Relaxed structures from a DFT study of CH3NCH adsorbed on Si-terminated TaSi2(10-12)

They can include metastable forms and reference structures, such as a clean host or a free molecule. Learned potentials proposed many of the starting structures, and made any amorphous part.

A slab (C2H4NSi60Ta27), relaxed in rev-vdW-DF2 with the first 45 atoms held:
94
Lattice="14.3049 0 0 -4.6427 10.6756 0 0 0 25" pbc="T T F"
Si 10.787 1.638 6
Si 6.519 2.264 6.038
Si -0.298 5.197 6
Si 9.74 5.822 6.038
Si 2.923 8.755 6
Si -1.344 9.381 6.038
Si 13.721 0.529 6.488
Si 2.636 4.087 6.488
Si 5.857 7.646 6.488
Ta 8.317 0.564 6.88
Si 4.068 1.101 6.86
Ta 11.538 4.123 6.88
Si 7.289 4.66 6.86
Ta 0.454 7.681 6.88
Si 10.509 8.218 6.86
Ta 0.257 3.004 7.31
Ta 3.478 6.563 7.31
Ta 6.698 10.121 7.31
Ta 1.67 0.107 7.74
Ta 4.891 3.665 7.74
Ta 8.112 7.224 7.74
Si 9.069 3.049 7.759
Si -2.015 6.607 7.759
Si 1.205 10.166 7.759
Si 12.182 1.921 8.132
Si 1.098 5.48 8.132
Si 4.319 9.038 8.132
Si 6.761 2.045 8.581
Si 2.493 2.671 8.62
Si 9.981 5.604 8.581
Si 5.714 6.229 8.62
Si -1.103 9.162 8.581
Si 8.935 9.788 8.62
Si 9.695 0.936 9.069
Si -1.389 4.494 9.069
Si 1.831 8.053 9.069
Si 0.042 1.508 9.442
Si 3.263 5.067 9.442
Si 6.483 8.625 9.442
Ta 4.291 0.971 9.461
Ta 7.512 4.53 9.461
Ta 10.733 8.088 9.461
Ta 10.536 3.411 9.891
Ta -0.548 6.97 9.891
Ta 2.672 10.528 9.891
Ta 11.95 0.51 10.29
Si 5.039 3.436 10.312
Ta 0.865 4.071 10.302
Si 8.284 7 10.312
Ta 4.087 7.628 10.297
Si -2.817 10.558 10.31
Si 8.171 2.328 10.709
Si 11.4 5.876 10.699
Si 0.316 9.442 10.694
Si 2.701 2.45 11.235
Si 12.787 3.085 11.177
Si 1.691 6.645 11.175
Si 9.152 9.574 11.247
Si 4.909 10.19 11.16
Si 5.925 6.014 11.259
Si 5.65 1.367 11.728
Si -2.209 8.48 11.712
Si 8.828 4.897 11.775
Ta 0.29 1.403 12.031
Ta 3.5 4.965 12.02
Ta 6.72 8.532 12.009
Si 10.442 1.882 12.148
Si -0.676 5.471 12.21
Si 2.53 9.024 12.203
Ta 3.332 0.223 12.379
Ta 9.788 7.346 12.386
Ta 6.498 3.794 12.476
Ta 7.934 0.9 12.83
Ta 11.125 4.469 12.835
Ta 0.049 8.036 12.841
Si 12.232 0.249 12.925
Si 1.148 3.816 12.949
Si 4.329 7.395 12.928
Si -3.723 9.777 13.246
Si 4.074 2.644 13.255
Si 7.475 6.394 13.255
Si 12.75 2.644 13.58
Si 1.655 6.188 13.578
Si -2.203 6.854 13.604
Si 4.956 9.791 13.573
Si 1.024 10.421 13.625
Si 8.867 3.245 13.716
C 6.748 5.138 14.387
N 7.363 3.908 14.622
H 5.875 5.35 15.014
H 7.244 2.124 15.749
C 6.899 3.164 15.809
H 5.799 3.17 15.851
H 7.31 3.641 16.713

A slab (C2H4NSi60Ta27), relaxed in rev-vdW-DF2 with the first 45 atoms held:
94
Lattice="14.3049 0 0 -4.6427 10.6756 0 0 0 25" pbc="T T F"
Si 10.787 1.638 6
Si 6.519 2.264 6.038
Si -0.298 5.197 6
Si 9.74 5.822 6.038
Si 2.923 8.755 6
Si -1.344 9.381 6.038
Si 13.721 0.529 6.488
Si 2.636 4.087 6.488
Si 5.857 7.646 6.488
Ta 8.317 0.564 6.88
Si 4.068 1.101 6.86
Ta 11.538 4.123 6.88
Si 7.289 4.66 6.86
Ta 0.454 7.681 6.88
Si 10.509 8.218 6.86
Ta 0.257 3.004 7.31
Ta 3.478 6.563 7.31
Ta 6.698 10.121 7.31
Ta 1.67 0.107 7.74
Ta 4.891 3.665 7.74
Ta 8.112 7.224 7.74
Si 9.069 3.049 7.759
Si -2.015 6.607 7.759
Si 1.205 10.166 7.759
Si 12.182 1.921 8.132
Si 1.098 5.48 8.132
Si 4.319 9.038 8.132
Si 6.761 2.045 8.581
Si 2.493 2.671 8.62
Si 9.981 5.604 8.581
Si 5.714 6.229 8.62
Si -1.103 9.162 8.581
Si 8.935 9.788 8.62
Si 9.695 0.936 9.069
Si -1.389 4.494 9.069
Si 1.831 8.053 9.069
Si 0.042 1.508 9.442
Si 3.263 5.067 9.442
Si 6.483 8.625 9.442
Ta 4.291 0.971 9.461
Ta 7.512 4.53 9.461
Ta 10.733 8.088 9.461
Ta 10.536 3.411 9.891
Ta -0.548 6.97 9.891
Ta 2.672 10.528 9.891
Ta 11.936 0.515 10.301
Si 5.07 3.444 10.316
Ta 0.868 4.067 10.339
Si 8.265 7.004 10.305
Ta 4.088 7.633 10.295
Si -2.817 10.564 10.328
Si 8.171 2.326 10.7
Si 11.404 5.884 10.697
Si 0.322 9.443 10.694
Si 2.738 2.449 11.148
Si 12.79 3.095 11.182
Si 5.943 6.018 11.246
Si 1.675 6.647 11.173
Si 9.152 9.588 11.242
Si 4.914 10.197 11.167
Si 8.855 4.923 11.719
Si -2.211 8.487 11.697
Si 5.6 1.362 11.778
Ta 3.516 5.023 11.989
Ta 6.723 8.523 12.029
Ta 0.325 1.423 12.075
Si 10.407 1.93 12.192
Si 2.536 9.059 12.188
Si -0.69 5.464 12.256
Ta 6.545 3.783 12.416
Ta 9.758 7.347 12.366
Ta 3.255 0.255 12.46
Ta 7.897 0.918 12.842
Ta 11.122 4.473 12.837
Ta 0.044 8.046 12.844
Si 12.253 0.231 12.949
Si 4.334 7.431 12.93
Si 1.287 3.98 12.985
Si 4.103 2.823 13.18
Si 7.349 6.228 13.255
Si -3.76 9.708 13.277
Si 12.673 2.583 13.569
Si 8.868 3.305 13.609
Si 1.88 6.423 13.596
Si -2.226 6.883 13.616
Si 4.921 9.801 13.571
Si 1.018 10.397 13.617
C 1.463 2.297 13.893
N 2.862 1.801 14.126
H 0.928 2.309 14.854
C 3.108 1.492 15.55
H 4.149 1.173 15.69
H 2.443 0.673 15.867
H 2.913 2.382 16.173

A slab (C2H4NSi60Ta27), relaxed in rev-vdW-DF2 with the first 45 atoms held:
94
Lattice="14.3049 0 0 -4.6427 10.6756 0 0 0 25" pbc="T T F"
Si 10.787 1.638 6
Si 6.519 2.264 6.038
Si -0.298 5.197 6
Si 9.74 5.822 6.038
Si 2.923 8.755 6
Si -1.344 9.381 6.038
Si 13.721 0.529 6.488
Si 2.636 4.087 6.488
Si 5.857 7.646 6.488
Ta 8.317 0.564 6.88
Si 4.068 1.101 6.86
Ta 11.538 4.123 6.88
Si 7.289 4.66 6.86
Ta 0.454 7.681 6.88
Si 10.509 8.218 6.86
Ta 0.257 3.004 7.31
Ta 3.478 6.563 7.31
Ta 6.698 10.121 7.31
Ta 1.67 0.107 7.74
Ta 4.891 3.665 7.74
Ta 8.112 7.224 7.74
Si 9.069 3.049 7.759
Si -2.015 6.607 7.759
Si 1.205 10.166 7.759
Si 12.182 1.921 8.132
Si 1.098 5.48 8.132
Si 4.319 9.038 8.132
Si 6.761 2.045 8.581
Si 2.493 2.671 8.62
Si 9.981 5.604 8.581
Si 5.714 6.229 8.62
Si -1.103 9.162 8.581
Si 8.935 9.788 8.62
Si 9.695 0.936 9.069
Si -1.389 4.494 9.069
Si 1.831 8.053 9.069
Si 0.042 1.508 9.442
Si 3.263 5.067 9.442
Si 6.483 8.625 9.442
Ta 4.291 0.971 9.461
Ta 7.512 4.53 9.461
Ta 10.733 8.088 9.461
Ta 10.536 3.411 9.891
Ta -0.548 6.97 9.891
Ta 2.672 10.528 9.891
Ta 11.944 0.506 10.289
Ta 0.862 4.064 10.318
Si 8.265 7.002 10.313
Ta 4.087 7.625 10.301
Si -2.824 10.553 10.306
Si 5.068 3.451 10.383
Si 8.19 2.314 10.687
Si 11.399 5.885 10.692
Si 0.323 9.441 10.691
Si 2.756 2.454 11.129
Si 12.779 3.064 11.157
Si 1.697 6.631 11.177
Si 4.908 10.199 11.168
Si 5.912 5.998 11.279
Si 9.139 9.576 11.253
Si 5.646 1.34 11.699
Si 8.876 4.891 11.707
Si -2.222 8.463 11.717
Ta 0.297 1.396 12.035
Ta 6.725 8.532 12.021
Ta 3.469 4.924 12.063
Si 10.409 1.909 12.191
Si -0.71 5.511 12.186
Si 2.519 9.048 12.203
Ta 3.308 0.198 12.375
Ta 9.765 7.346 12.382
Ta 6.569 3.785 12.529
Ta 7.912 0.916 12.834
Ta 11.143 4.473 12.832
Ta 0.047 8.032 12.829
Si 12.228 0.29 12.931
Si 4.289 7.388 12.943
Si 1.062 3.84 12.976
Si 7.45 6.276 13.209
Si -3.722 9.754 13.242
Si 3.048 2.493 13.518
Si 12.864 2.732 13.569
Si 8.943 3.294 13.619
Si 1.633 6.201 13.601
Si -2.221 6.87 13.627
Si 4.894 9.749 13.571
Si 0.995 10.43 13.624
C 4.181 3.984 14.07
N 5.512 3.651 14.279
H 3.709 4.474 14.944
H 6.972 3.243 15.745
C 5.893 3.417 15.665
H 5.354 2.532 16.049
H 5.613 4.287 16.286

A slab (C2H4NSi60Ta27), relaxed in rev-vdW-DF2 with the first 45 atoms held:
94
Lattice="14.3049 0 0 -4.6427 10.6756 0 0 0 25" pbc="T T F"
Si 10.787 1.638 6
Si 6.519 2.264 6.038
Si -0.298 5.197 6
Si 9.74 5.822 6.038
Si 2.923 8.755 6
Si -1.344 9.381 6.038
Si 13.721 0.529 6.488
Si 2.636 4.087 6.488
Si 5.857 7.646 6.488
Ta 8.317 0.564 6.88
Si 4.068 1.101 6.86
Ta 11.538 4.123 6.88
Si 7.289 4.66 6.86
Ta 0.454 7.681 6.88
Si 10.509 8.218 6.86
Ta 0.257 3.004 7.31
Ta 3.478 6.563 7.31
Ta 6.698 10.121 7.31
Ta 1.67 0.107 7.74
Ta 4.891 3.665 7.74
Ta 8.112 7.224 7.74
Si 9.069 3.049 7.759
Si -2.015 6.607 7.759
Si 1.205 10.166 7.759
Si 12.182 1.921 8.132
Si 1.098 5.48 8.132
Si 4.319 9.038 8.132
Si 6.761 2.045 8.581
Si 2.493 2.671 8.62
Si 9.981 5.604 8.581
Si 5.714 6.229 8.62
Si -1.103 9.162 8.581
Si 8.935 9.788 8.62
Si 9.695 0.936 9.069
Si -1.389 4.494 9.069
Si 1.831 8.053 9.069
Si 0.042 1.508 9.442
Si 3.263 5.067 9.442
Si 6.483 8.625 9.442
Ta 4.291 0.971 9.461
Ta 7.512 4.53 9.461
Ta 10.733 8.088 9.461
Ta 10.536 3.411 9.891
Ta -0.548 6.97 9.891
Ta 2.672 10.528 9.891
Ta 11.949 0.512 10.302
Si 5.046 3.45 10.343
Ta 0.857 4.07 10.302
Si 8.27 6.997 10.316
Ta 4.093 7.634 10.297
Si -2.828 10.548 10.308
Si 8.174 2.324 10.71
Si 11.402 5.88 10.698
Si 0.319 9.431 10.688
Si 2.684 2.426 11.153
Si 12.779 3.078 11.172
Si 5.968 6.043 11.2
Si 1.706 6.605 11.162
Si 4.909 10.193 11.162
Si 9.141 9.568 11.26
Si 5.652 1.358 11.704
Si 8.858 4.884 11.723
Si -2.217 8.451 11.715
Ta 0.284 1.4 12.027
Ta 6.722 8.531 12.026
Ta 3.553 4.938 12.12
Si 10.401 1.924 12.213
Si -0.675 5.475 12.214
Si 2.509 9.066 12.189
Ta 3.323 0.193 12.387
Ta 9.77 7.335 12.387
Ta 6.479 3.835 12.489
Ta 7.911 0.91 12.846
Ta 11.127 4.467 12.837
Ta 0.053 8.024 12.834
Si 12.216 0.279 12.939
Si 4.257 7.503 12.904
Si 1.146 3.826 12.952
Si 7.417 6.253 13.215
Si -3.712 9.768 13.238
Si 3.94 2.512 13.274
Si 12.782 2.669 13.575
Si 8.865 3.302 13.636
Si 1.729 6.249 13.592
Si -2.214 6.858 13.625
Si 4.967 9.839 13.578
Si 1.004 10.404 13.634
C 4.819 4.686 13.917
N 5.168 3.37 14.32
H 5.016 5.432 14.702
H 6.014 2.074 15.746
C 5.621 3.097 15.688
H 6.423 3.805 15.948
H 4.78 3.214 16.39

A slab (C2H4NSi60Ta27), relaxed in rev-vdW-DF2 with the first 45 atoms held:
94
Lattice="14.3049 0 0 -4.6427 10.6756 0 0 0 25" pbc="T T F"
Si 10.787 1.638 6
Si 6.519 2.264 6.038
Si -0.298 5.197 6
Si 9.74 5.822 6.038
Si 2.923 8.755 6
Si -1.344 9.381 6.038
Si 13.721 0.529 6.488
Si 2.636 4.087 6.488
Si 5.857 7.646 6.488
Ta 8.317 0.564 6.88
Si 4.068 1.101 6.86
Ta 11.538 4.123 6.88
Si 7.289 4.66 6.86
Ta 0.454 7.681 6.88
Si 10.509 8.218 6.86
Ta 0.257 3.004 7.31
Ta 3.478 6.563 7.31
Ta 6.698 10.121 7.31
Ta 1.67 0.107 7.74
Ta 4.891 3.665 7.74
Ta 8.112 7.224 7.74
Si 9.069 3.049 7.759
Si -2.015 6.607 7.759
Si 1.205 10.166 7.759
Si 12.182 1.921 8.132
Si 1.098 5.48 8.132
Si 4.319 9.038 8.132
Si 6.761 2.045 8.581
Si 2.493 2.671 8.62
Si 9.981 5.604 8.581
Si 5.714 6.229 8.62
Si -1.103 9.162 8.581
Si 8.935 9.788 8.62
Si 9.695 0.936 9.069
Si -1.389 4.494 9.069
Si 1.831 8.053 9.069
Si 0.042 1.508 9.442
Si 3.263 5.067 9.442
Si 6.483 8.625 9.442
Ta 4.291 0.971 9.461
Ta 7.512 4.53 9.461
Ta 10.733 8.088 9.461
Ta 10.536 3.411 9.891
Ta -0.548 6.97 9.891
Ta 2.672 10.528 9.891
Ta 11.959 0.517 10.304
Si 5.049 3.445 10.306
Ta 0.864 4.074 10.294
Si 8.264 7.005 10.315
Ta 4.085 7.635 10.303
Si -2.805 10.567 10.316
Si 8.181 2.325 10.693
Si 11.411 5.873 10.684
Si 0.319 9.437 10.694
Si 2.712 2.468 11.244
Si 12.767 3.093 11.162
Si 5.923 6.01 11.228
Si 1.695 6.648 11.175
Si 4.912 10.209 11.179
Si 9.124 9.547 11.318
Si 5.662 1.371 11.705
Si 8.865 4.917 11.712
Si -2.238 8.46 11.771
Ta 0.282 1.458 11.995
Ta 3.51 4.971 12.022
Ta 6.713 8.527 12.029
Si 10.392 1.924 12.208
Si -0.663 5.476 12.178
Si 2.544 9.045 12.205
Ta 3.357 0.241 12.373
Ta 6.549 3.788 12.377
Ta 9.781 7.289 12.45
Ta 7.914 0.922 12.84
Ta 11.137 4.469 12.835
Si 12.183 0.279 12.941
Si 1.135 3.839 12.937
Si 4.355 7.377 12.946
Ta 0.049 8.036 12.851
Si 4.15 2.669 13.238
Si 7.303 6.219 13.243
Si -3.615 9.997 13.191
Si 12.794 2.665 13.571
Si 8.873 3.319 13.622
Si 1.683 6.208 13.578
Si -2.151 6.782 13.643
Si 4.865 9.741 13.581
Si 1.013 10.437 13.61
C 9.842 8.022 14.529
N 10.201 9.276 14.774
H 9.58 7.436 15.43
H -0.024 0.134 16.1
C -4.046 9.901 16.093
H -3.009 10.184 16.329
H 9.887 9.196 16.849
